Relaxed structures from a DFT study of interstitial Co at the Frank partial of interstitial type in Si (Fd-3m)

They can include metastable forms and reference structures, such as a clean host or a free molecule. Learned potentials proposed many of the starting structures, and made any amorphous part.

The defect in the dipole's cell (CoSi624, net moment 1 μB), relaxed in r2SCAN:
625
Lattice="20.0514 -20.3168 -0.0005 20.2121 20.3168 -0.0013 0 0 15.3992" pbc="T T T"
Si 25.355 -12.395 0.019
Si 18.648 -9.758 0.019
Si 14.115 -9.165 0.005
Si 20.896 -9.009 0.039
Si 14.133 -6.773 0.044
Si 25.559 6.791 0.043
Si 18.796 9.021 0.038
Si 25.577 9.183 0.003
Si 21.044 9.772 0.018
Si 14.339 12.397 0.012
Si 25.368 -10.053 0.056
Si 27.652 -9.525 0.099
Si 27.648 -7.144 0.112
Si 20.921 -6.658 0.078
Si 29.922 -6.604 0.095
Si 23.199 -5.971 0.096
Si 16.367 -5.899 0.068
Si 29.939 -4.228 0.124
Si 23.237 -3.594 0.134
Si 16.381 -3.519 0.118
Si 11.798 -2.813 0.121
Si 18.659 -2.738 0.128
Si 21.034 2.752 0.129
Si 27.901 2.824 0.123
Si 23.312 3.534 0.12
Si 16.45 3.604 0.14
Si 23.325 5.915 0.068
Si 16.493 5.98 0.098
Si 9.776 6.56 0.13
Si 18.772 6.67 0.079
Si 12.041 7.137 0.115
Si 12.04 9.517 0.093
Si 14.322 10.054 0.054
Si 25.518 -2.88 0.159
Si 18.709 -0.366 0.192
Si 20.985 0.379 0.193
Si 14.164 2.893 0.166
Si 9.757 4.164 0.176
Si 25.526 -0.46 0.286
Si 14.174 0.472 0.28
Si 11.914 -0.296 0.426
Si 27.794 0.291 0.431
Si 8.301 -1.34 1.474
Si 31.369 1.348 1.476
Si 6.014 -1.136 1.599
Si 33.742 -1.095 1.638
Si 33.661 1.164 1.589
Si 35.845 -1.945 1.739
Si 5.955 1.125 1.656
Si 3.845 1.956 1.74
Si 37.814 1.98 1.732
Si 22.089 18.35 1.733
Si 19.748 -19.147 1.751
Si 17.56 -15.995 1.838
Si 6.385 -4.768 1.841
Si 8.503 -3.636 1.841
Si 31.183 3.647 1.845
Si 33.303 4.779 1.843
Si 22.128 16.008 1.835
Si 19.942 19.159 1.751
Si 24.117 -16.061 1.869
Si 19.754 -15.204 1.855
Si 26.441 -13.253 1.943
Si 13.078 -13.21 1.87
Si 19.752 -12.872 1.898
Si 15.261 -12.233 1.89
Si 21.987 -12.145 1.919
Si 15.271 -9.875 1.927
Si 10.807 -9.575 1.893
Si 17.5 -9.019 1.947
Si 10.854 -7.196 1.889
Si 33.323 -4.732 1.891
Si 35.619 -4.245 1.863
Si 6.361 4.739 1.898
Si 28.838 7.213 1.89
Si 22.192 9.033 1.946
Si 28.885 9.591 1.892
Si 24.42 9.891 1.925
Si 17.704 12.155 1.916
Si 24.429 12.247 1.887
Si 19.938 12.885 1.896
Si 26.612 13.223 1.867
Si 13.257 13.258 1.935
Si 19.934 15.216 1.853
Si 28.738 -10.442 2.028
Si 22.008 -9.81 1.961
Si 24.282 -9.185 1.983
Si 31.012 -7.513 2.013
Si 24.305 -6.822 2.017
Si 17.518 -6.657 1.988
Si 26.584 -6.197 2.041
Si 12.976 -6.033 1.972
Si 19.78 -5.881 2.006
Si 12.966 -3.596 2.036
Si 19.812 -3.517 2.048
Si 15.226 -2.737 2.05
Si 19.881 3.53 2.05
Si 26.726 3.616 2.034
Si 19.913 5.894 2.007
Si 26.715 6.05 1.97
Si 13.108 6.204 2.045
Si 22.175 6.671 1.989
Si 15.387 6.827 2.02
Si 8.693 7.495 2.04
Si 15.409 9.19 1.983
Si 17.683 9.82 1.959
Si 10.957 10.429 2.023
Si 26.594 -3.787 2.079
Si 28.88 -3.288 2.067
Si 22.099 -2.785 2.064
Si 22.126 -0.408 2.125
Si 17.569 0.422 2.124
Si 17.593 2.798 2.067
Si 24.467 2.753 2.051
Si 10.791 3.156 2.136
Si 13.07 3.798 2.082
Si 15.303 -0.342 2.177
Si 24.392 0.358 2.18
Si 10.877 0.718 2.425
Si 28.777 -0.667 2.463
Co 30.445 -2.129 3.261
Si 8.827 -0.07 3.336
Si 30.845 0.17 3.385
Si 5.037 -1.927 3.546
Si 34.648 1.936 3.542
Si 32.626 -1.548 3.602
Si 2.882 -1.158 3.648
Si 36.805 1.173 3.645
Si 7.154 1.595 3.576
Si 20.76 -18.342 3.68
Si 36.842 -1.14 3.664
Si 2.846 1.155 3.664
Si 18.927 18.355 3.68
Si 20.831 -16 3.775
Si 23.047 -15.262 3.797
Si 16.464 -15.229 3.769
Si 16.429 -12.907 3.81
Si 23.078 -12.949 3.841
Si 18.642 -12.099 3.827
Si 11.954 -10.232 3.819
Si 9.706 -6.541 3.804
Si 5.181 -4.216 3.757
Si 9.726 -4.151 3.789
Si 32.235 -3.861 3.798
Si 7.444 3.881 3.819
Si 29.963 4.171 3.795
Si 34.508 4.227 3.758
Si 29.987 6.56 3.807
Si 32.121 7.721 3.799
Si 27.738 10.25 3.818
Si 21.049 12.113 3.825
Si 27.783 12.614 3.796
Si 23.262 12.921 3.808
Si 16.614 12.961 3.838
Si 23.224 15.242 3.766
Si 16.637 15.275 3.792
Si 18.855 16.013 3.773
Si 25.357 -12.392 3.869
Si 25.372 -10.049 3.906
Si 18.648 -9.758 3.869
Si 14.115 -9.165 3.855
Si 20.897 -9.008 3.888
Si 14.133 -6.773 3.893
Si 20.923 -6.656 3.927
Si 23.203 -5.966 3.945
Si 16.367 -5.899 3.917
Si 23.325 5.915 3.918
Si 16.493 5.98 3.948
Si 18.772 6.67 3.928
Si 25.559 6.79 3.893
Si 18.796 9.021 3.887
Si 25.577 9.182 3.853
Si 12.04 9.518 3.948
Si 21.044 9.772 3.868
Si 14.321 10.057 3.905
Si 14.335 12.401 3.865
Si 27.656 -9.521 3.95
Si 27.657 -7.136 3.96
Si 29.939 -6.617 3.969
Si 29.877 -4.254 4.013
Si 23.245 -3.587 3.986
Si 16.381 -3.519 3.968
Si 25.528 -2.862 4.018
Si 11.798 -2.813 3.971
Si 18.658 -2.738 3.977
Si 18.709 -0.366 4.042
Si 20.984 0.379 4.042
Si 21.033 2.751 3.979
Si 14.164 2.893 4.016
Si 27.878 2.861 3.987
Si 23.311 3.535 3.969
Si 16.45 3.604 3.99
Si 9.757 4.164 4.026
Si 9.776 6.561 3.98
Si 12.041 7.138 3.966
Si 25.522 -0.437 4.139
Si 14.174 0.471 4.129
Si 11.914 -0.296 4.276
Si 27.775 0.369 4.289
Si 8.301 -1.339 5.324
Si 6.013 -1.136 5.449
Si 31.424 1.372 5.365
Si 5.954 1.125 5.506
Si 33.704 1.153 5.467
Si 19.746 -19.146 5.6
Si 35.864 -1.948 5.598
Si 33.76 -1.108 5.559
Si 3.845 1.956 5.589
Si 37.811 1.981 5.582
Si 22.088 18.35 5.582
Si 19.941 19.16 5.6
Si 24.117 -16.061 5.719
Si 17.56 -15.994 5.688
Si 19.755 -15.202 5.705
Si 13.081 -13.205 5.721
Si 19.754 -12.871 5.748
Si 15.264 -12.23 5.74
Si 10.807 -9.575 5.743
Si 10.854 -7.196 5.739
Si 6.385 -4.768 5.691
Si 33.308 -4.715 5.734
Si 35.612 -4.244 5.712
Si 8.503 -3.635 5.691
Si 31.188 3.666 5.7
Si 6.361 4.739 5.748
Si 33.309 4.787 5.694
Si 28.836 7.214 5.741
Si 28.884 9.593 5.743
Si 24.429 12.247 5.737
Si 19.938 12.885 5.745
Si 26.612 13.223 5.717
Si 19.933 15.216 5.701
Si 22.128 16.009 5.684
Si 26.441 -13.252 5.793
Si 21.988 -12.142 5.769
Si 15.272 -9.873 5.777
Si 22.011 -9.807 5.81
Si 24.286 -9.179 5.833
Si 17.5 -9.018 5.797
Si 17.518 -6.656 5.838
Si 12.976 -6.033 5.822
Si 26.71 6.06 5.829
Si 22.175 6.671 5.839
Si 22.192 9.033 5.796
Si 15.409 9.191 5.832
Si 17.683 9.82 5.809
Si 24.42 9.89 5.775
Si 17.704 12.156 5.766
Si 13.253 13.27 5.787
Si 28.74 -10.441 5.878
Si 31.012 -7.512 5.892
Si 24.31 -6.814 5.866
Si 26.592 -6.194 5.889
Si 19.78 -5.881 5.856
Si 26.615 -3.783 5.927
Si 12.966 -3.596 5.886
Si 19.811 -3.517 5.898
Si 22.098 -2.784 5.915
Si 15.226 -2.738 5.9
Si 17.593 2.798 5.917
Si 24.459 2.756 5.906
Si 19.881 3.53 5.9
Si 26.712 3.63 5.898
Si 13.07 3.798 5.932
Si 19.913 5.894 5.857
Si 13.108 6.205 5.895
Si 15.387 6.827 5.87
Si 8.693 7.496 5.89
Si 10.958 10.43 5.88
Si 28.889 -3.129 5.963
Si 22.118 -0.407 5.978
Si 15.303 -0.342 6.027
Si 17.569 0.421 5.974
Si 24.38 0.36 6.032
Si 10.791 3.156 5.986
Si 28.813 -0.68 6.265
Si 10.877 0.718 6.275
Si 8.827 -0.069 7.186
Si 30.861 0.087 7.2
Si 5.036 -1.926 7.396
Si 7.154 1.596 7.426
Si 34.672 1.948 7.411
Si 20.759 -18.342 7.53
Si 32.526 -1.583 7.45
Si 2.881 -1.158 7.498
Si 36.856 -1.141 7.522
Si 2.845 1.155 7.513
Si 36.821 1.172 7.505
Si 18.939 18.355 7.534
Si 20.831 -16 7.625
Si 23.048 -15.262 7.647
Si 16.468 -15.225 7.62
Si 5.181 -4.216 7.606
Si 9.726 -4.151 7.638
Si 29.961 4.171 7.646
Si 34.512 4.237 7.611
Si 32.121 7.72 7.648
Si 27.783 12.614 7.646
Si 23.224 15.243 7.615
Si 16.637 15.274 7.64
Si 18.855 16.013 7.621
Si 16.431 -12.904 7.661
Si 23.078 -12.948 7.691
Si 25.357 -12.391 7.719
Si 18.644 -12.097 7.677
Si 11.953 -10.233 7.669
Si 18.649 -9.757 7.718
Si 14.114 -9.166 7.705
Si 20.897 -9.008 7.738
Si 14.132 -6.773 7.743
Si 9.706 -6.541 7.654
Si 32.243 -3.87 7.666
Si 7.444 3.881 7.669
Si 29.984 6.561 7.657
Si 25.556 6.796 7.749
Si 18.797 9.021 7.737
Si 25.576 9.186 7.706
Si 21.044 9.772 7.717
Si 27.738 10.25 7.669
Si 21.049 12.113 7.674
Si 14.337 12.405 7.713
Si 23.262 12.921 7.657
Si 16.616 12.96 7.688
Si 25.373 -10.047 7.755
Si 27.657 -9.517 7.798
Si 27.653 -7.134 7.812
Si 20.922 -6.657 7.777
Si 29.916 -6.551 7.814
Si 23.202 -5.968 7.796
Si 16.367 -5.9 7.767
Si 23.24 -3.592 7.837
Si 16.38 -3.52 7.817
Si 11.798 -2.813 7.82
Si 18.658 -2.738 7.827
Si 21.031 2.752 7.831
Si 27.889 2.834 7.822
Si 23.307 3.535 7.823
Si 16.45 3.603 7.839
Si 23.323 5.916 7.77
Si 16.493 5.98 7.798
Si 9.776 6.561 7.83
Si 18.772 6.67 7.778
Si 12.042 7.137 7.818
Si 12.04 9.517 7.8
Si 14.321 10.059 7.753
Si 29.932 -4.148 7.851
Si 25.524 -2.88 7.865
Si 18.706 -0.366 7.893
Si 20.98 0.379 7.895
Si 14.164 2.892 7.866
Si 9.757 4.164 7.876
Si 25.513 -0.457 7.981
Si 14.174 0.471 7.979
Si 11.914 -0.297 8.125
Si 27.772 0.313 8.127
Si 8.301 -1.339 9.173
Si 31.389 1.355 9.185
Si 6.013 -1.136 9.298
Si 33.677 1.151 9.302
Si 35.846 -1.945 9.441
Si 33.737 -1.11 9.371
Si 5.954 1.125 9.355
Si 3.844 1.956 9.439
Si 37.821 1.981 9.439
Si 22.092 18.35 9.435
Si 19.754 -19.146 9.454
Si 17.562 -15.994 9.539
Si 6.385 -4.767 9.54
Si 8.503 -3.635 9.54
Si 31.187 3.652 9.545
Si 33.306 4.784 9.544
Si 22.129 16.008 9.534
Si 19.947 19.159 9.455
Si 24.118 -16.061 9.569
Si 19.756 -15.202 9.555
Si 26.442 -13.251 9.643
Si 13.079 -13.207 9.571
Si 19.754 -12.871 9.598
Si 15.262 -12.231 9.59
Si 21.989 -12.143 9.619
Si 15.271 -9.874 9.626
Si 10.807 -9.575 9.593
Si 17.5 -9.018 9.647
Si 10.854 -7.196 9.588
Si 33.329 -4.731 9.592
Si 35.624 -4.245 9.564
Si 6.362 4.74 9.597
Si 28.836 7.214 9.592
Si 22.192 9.034 9.646
Si 28.884 9.592 9.593
Si 24.419 9.893 9.627
Si 17.706 12.155 9.616
Si 24.429 12.249 9.587
Si 19.939 12.885 9.596
Si 26.612 13.224 9.567
Si 13.251 13.26 9.638
Si 19.934 15.216 9.55
Si 28.739 -10.439 9.726
Si 22.01 -9.808 9.66
Si 24.285 -9.18 9.683
Si 30.999 -7.49 9.725
Si 24.307 -6.817 9.717
Si 17.517 -6.657 9.688
Si 26.587 -6.198 9.741
Si 12.976 -6.033 9.671
Si 19.78 -5.881 9.705
Si 12.965 -3.596 9.735
Si 19.81 -3.518 9.748
Si 15.225 -2.738 9.749
Si 26.725 3.611 9.741
Si 19.913 5.894 9.707
Si 26.715 6.049 9.674
Si 13.108 6.201 9.744
Si 22.174 6.672 9.69
Si 15.387 6.827 9.718
Si 8.693 7.498 9.739
Si 15.409 9.191 9.68
Si 17.684 9.819 9.658
Si 10.954 10.445 9.722
Si 26.621 -3.789 9.777
Si 28.899 -3.146 9.819
Si 22.097 -2.786 9.766
Si 22.122 -0.409 9.825
Si 17.568 0.422 9.825
Si 17.592 2.798 9.768
Si 24.465 2.751 9.753
Si 10.791 3.155 9.835
Si 19.879 3.531 9.751
Si 13.07 3.796 9.781
Si 15.302 -0.342 9.877
Si 24.388 0.354 9.88
Si 28.814 -0.706 10.126
Si 10.877 0.717 10.125
Si 8.827 -0.07 11.036
Si 30.862 0.082 11.045
Si 5.039 -1.927 11.246
Si 34.651 1.939 11.25
Si 32.534 -1.584 11.287
Si 2.885 -1.158 11.35
Si 36.807 1.171 11.349
Si 7.154 1.595 11.275
Si 20.764 -18.342 11.383
Si 36.842 -1.143 11.367
Si 2.849 1.155 11.365
Si 18.929 18.355 11.381
Si 20.832 -16 11.476
Si 23.048 -15.262 11.497
Si 16.465 -15.228 11.469
Si 16.429 -12.907 11.51
Si 23.078 -12.948 11.541
Si 18.642 -12.099 11.527
Si 11.953 -10.232 11.519
Si 9.706 -6.541 11.504
Si 5.181 -4.216 11.456
Si 9.726 -4.151 11.489
Si 32.246 -3.872 11.513
Si 7.444 3.881 11.518
Si 29.965 4.166 11.494
Si 34.509 4.229 11.459
Si 29.985 6.557 11.506
Si 32.12 7.72 11.498
Si 27.738 10.25 11.518
Si 21.05 12.113 11.525
Si 27.783 12.614 11.496
Si 23.262 12.922 11.508
Si 16.615 12.959 11.537
Si 23.224 15.243 11.465
Si 16.643 15.273 11.492
Si 18.859 16.012 11.472
Si 25.357 -12.392 11.568
Si 25.372 -10.049 11.605
Si 18.648 -9.758 11.568
Si 27.656 -9.52 11.648
Si 14.114 -9.165 11.554
Si 20.896 -9.009 11.588
Si 14.132 -6.773 11.593
Si 20.921 -6.658 11.627
Si 23.199 -5.97 11.646
Si 16.367 -5.9 11.617
Si 23.325 5.914 11.618
Si 16.493 5.98 11.647
Si 18.771 6.67 11.628
Si 25.559 6.79 11.595
Si 18.796 9.021 11.587
Si 25.577 9.182 11.553
Si 12.039 9.517 11.639
Si 21.044 9.772 11.568
Si 14.322 10.054 11.603
Si 14.337 12.398 11.562
Si 27.653 -7.138 11.661
Si 29.918 -6.561 11.665
Si 29.934 -4.164 11.705
Si 23.241 -3.594 11.687
Si 16.379 -3.519 11.667
Si 25.528 -2.885 11.714
Si 11.798 -2.814 11.67
Si 18.656 -2.738 11.677
Si 18.709 -0.366 11.742
Si 20.985 0.379 11.744
Si 21.034 2.751 11.679
Si 27.893 2.826 11.676
Si 14.164 2.892 11.716
Si 23.312 3.533 11.671
Si 16.449 3.604 11.689
Si 9.757 4.163 11.725
Si 9.776 6.56 11.679
Si 12.041 7.137 11.662
Si 25.517 -0.462 11.832
Si 14.174 0.471 11.829
Si 11.914 -0.297 11.975
Si 27.777 0.303 11.98
Si 8.303 -1.339 13.024
Si 31.386 1.353 13.033
Si 6.015 -1.136 13.149
Si 33.73 -1.115 13.219
Si 5.956 1.125 13.206
Si 33.674 1.148 13.153
Si 19.747 -19.147 13.3
Si 35.841 -1.946 13.292
Si 3.847 1.956 13.29
Si 37.812 1.98 13.284
Si 22.089 18.35 13.283
Si 19.943 19.159 13.3
Si 24.117 -16.061 13.419
Si 17.56 -15.995 13.387
Si 19.755 -15.203 13.405
Si 13.079 -13.206 13.419
Si 19.753 -12.872 13.448
Si 15.262 -12.231 13.439
Si 10.807 -9.575 13.443
Si 10.854 -7.196 13.439
Si 6.385 -4.768 13.391
Si 33.33 -4.736 13.439
Si 35.624 -4.247 13.414
Si 8.503 -3.635 13.39
Si 31.188 3.651 13.396
Si 6.362 4.739 13.447
Si 33.305 4.785 13.392
Si 28.837 7.212 13.44
Si 28.884 9.591 13.442
Si 24.429 12.248 13.437
Si 19.939 12.885 13.445
Si 26.613 13.224 13.417
Si 19.936 15.216 13.401
Si 22.13 16.009 13.384
Si 26.441 -13.253 13.492
Si 21.987 -12.145 13.469
Si 15.271 -9.874 13.476
Si 22.008 -9.809 13.509
Si 24.283 -9.183 13.532
Si 17.5 -9.018 13.496
Si 17.517 -6.657 13.538
Si 12.976 -6.033 13.521
Si 26.716 6.048 13.522
Si 22.175 6.671 13.539
Si 22.192 9.033 13.496
Si 15.409 9.189 13.53
Si 17.683 9.819 13.508
Si 24.42 9.891 13.475
Si 17.705 12.155 13.465
Si 13.253 13.254 13.486
Si 28.738 -10.442 13.576
Si 31.006 -7.518 13.563
Si 24.304 -6.82 13.567
Si 26.584 -6.204 13.59
Si 19.779 -5.881 13.555
Si 26.619 -3.796 13.628
Si 12.966 -3.596 13.585
Si 19.809 -3.517 13.596
Si 22.095 -2.786 13.613
Si 15.226 -2.737 13.6
Si 17.593 2.798 13.617
Si 24.467 2.751 13.602
Si 19.881 3.53 13.6
Si 26.727 3.611 13.591
Si 13.069 3.798 13.631
Si 19.913 5.894 13.557
Si 13.107 6.205 13.592
Si 15.387 6.826 13.569
Si 8.692 7.495 13.589
Si 10.957 10.427 13.566
Si 28.901 -3.167 13.667
Si 22.126 -0.409 13.676
Si 15.303 -0.342 13.727
Si 17.569 0.422 13.674
Si 24.394 0.355 13.733
Si 10.791 3.156 13.685
Si 28.815 -0.728 13.974
Si 10.878 0.718 13.975
Si 8.828 -0.07 14.886
Si 30.854 0.073 14.888
Si 5.037 -1.927 15.096
Si 32.519 -1.595 15.132
Si 7.156 1.595 15.126
Si 34.655 1.949 15.092
Si 20.76 -18.343 15.23
Si 2.882 -1.158 15.198
Si 36.845 -1.143 15.213
Si 2.846 1.155 15.214
Si 36.807 1.171 15.198
Si 18.931 18.355 15.229
Si 20.83 -16.001 15.325
Si 23.047 -15.264 15.347
Si 16.467 -15.226 15.318
Si 5.181 -4.216 15.306
Si 9.726 -4.151 15.338
Si 29.963 4.17 15.342
Si 34.51 4.236 15.306
Si 32.121 7.721 15.348
Si 27.784 12.614 15.346
Si 23.224 15.242 15.315
Si 16.643 15.273 15.343
Si 18.859 16.012 15.321
Si 23.076 -12.95 15.391
Si 16.43 -12.905 15.36
Si 18.642 -12.098 15.377
Si 11.954 -10.232 15.369
Si 9.706 -6.541 15.354
Si 32.243 -3.886 15.359
Si 7.445 3.881 15.369
Si 29.988 6.559 15.355
Si 27.739 10.249 15.368
Si 21.049 12.113 15.374
Si 23.262 12.921 15.357
Si 16.616 12.959 15.387
